Relaxed structures: MnNiF6

In MnNiF6, every Ni atom was replaced by Ti, Fe or Co. Each began in the structure of MnNiF6, and the atoms and the lattice relaxed within its symmetry.

MnNiF6 (R-3), spin-polarized, relaxed in vdW-DF2 (VASP):
{"group": "R-3", "cell": {"a": 4.981, "c": 13.456}, "sites": [["F", "18f", 0.0159, 0.3737, 0.2467], ["Mn", "3b", 0, 0, 0.5], ["Ni", "3a", 0, 0, 0]]}

MnNiF6 (R-3), spin-polarized, relaxed in HSE06 (our DFT code):
{"group": "R-3", "cell": {"a": 5.068, "c": 13.15}, "sites": [["F", "18f", 0.0196, 0.4064, 0.2458], ["Mn", "3b", 0, 0, 0.5], ["Ni", "3a", 0, 0, 0]]}

MnNiF6 (R-3), spin-polarized, relaxed in sX-LDA (VASP):
{"group": "R-3", "cell": {"a": 4.849, "c": 12.922}, "sites": [["F", "18f", 0.0177, 0.6324, 0.2463], ["Mn", "3b", 0, 0, 0.5], ["Ni", "3a", 0, 0, 0]]}

MnTiF6 (R-3), spin-polarized, relaxed in PBEsol (our DFT code):
{"group": "R-3", "cell": {"a": 5.424, "c": 13.689}, "sites": [["F", "18f", 0.0179, 0.4374, 0.7458], ["Mn", "3b", 0, 0, 0.5], ["Ti", "3a", 0, 0, 0]]}

MnFeF6 (R-3), spin-polarized, not the ground state, unstable to distortion according to a learned potential, relaxed in r2SCAN (our DFT code):
{"group": "R-3", "cell": {"a": 5.433, "c": 13.323}, "sites": [["F", "18f", 0.0025, 0.5165, 0.7493], ["Fe", "3a", 0, 0, 0], ["Mn", "3b", 0, 0, 0.5]]}

MnCoF6 (R-3), spin-polarized, not the ground state, relaxed in vdW-DF2 (VASP):
{"group": "R-3", "cell": {"a": 5.053, "c": 13.485}, "sites": [["Co", "3a", 0, 0, 0], ["F", "18f", 0.0168, 0.6361, 0.2467], ["Mn", "3b", 0, 0, 0.5]]}

MnCoF6 (R-3), spin-polarized, not the ground state, relaxed in HSE06 (our DFT code):
{"group": "R-3", "cell": {"a": 5.166, "c": 13.152}, "sites": [["Co", "3a", 0, 0, 0], ["F", "18f", 0.023, 0.6081, 0.2457], ["Mn", "3b", 0, 0, 0.5]]}

MnFeF6 (R-3), held on the lattice of MnNiF6, spin-polarized, relaxed in PBEsol (our DFT code):
{"group": "R-3", "cell": {"a": 4.949, "c": 13.05}, "sites": [["F", "18f", 0.0131, 0.3859, 0.2475], ["Fe", "3a", 0, 0, 0], ["Mn", "3b", 0, 0, 0.5]]}

MnFeF6 (R-3), held on the lattice of MnNiF6, spin-polarized, relaxed in r2SCAN (our DFT code) (doubtful):
{"group": "R-3", "cell": {"a": 4.904, "c": 13.151}, "sites": [["F", "18f", 0.0017, 0.3603, 0.7496], ["Fe", "3a", 0, 0, 0], ["Mn", "3b", 0, 0, 0.5]]}
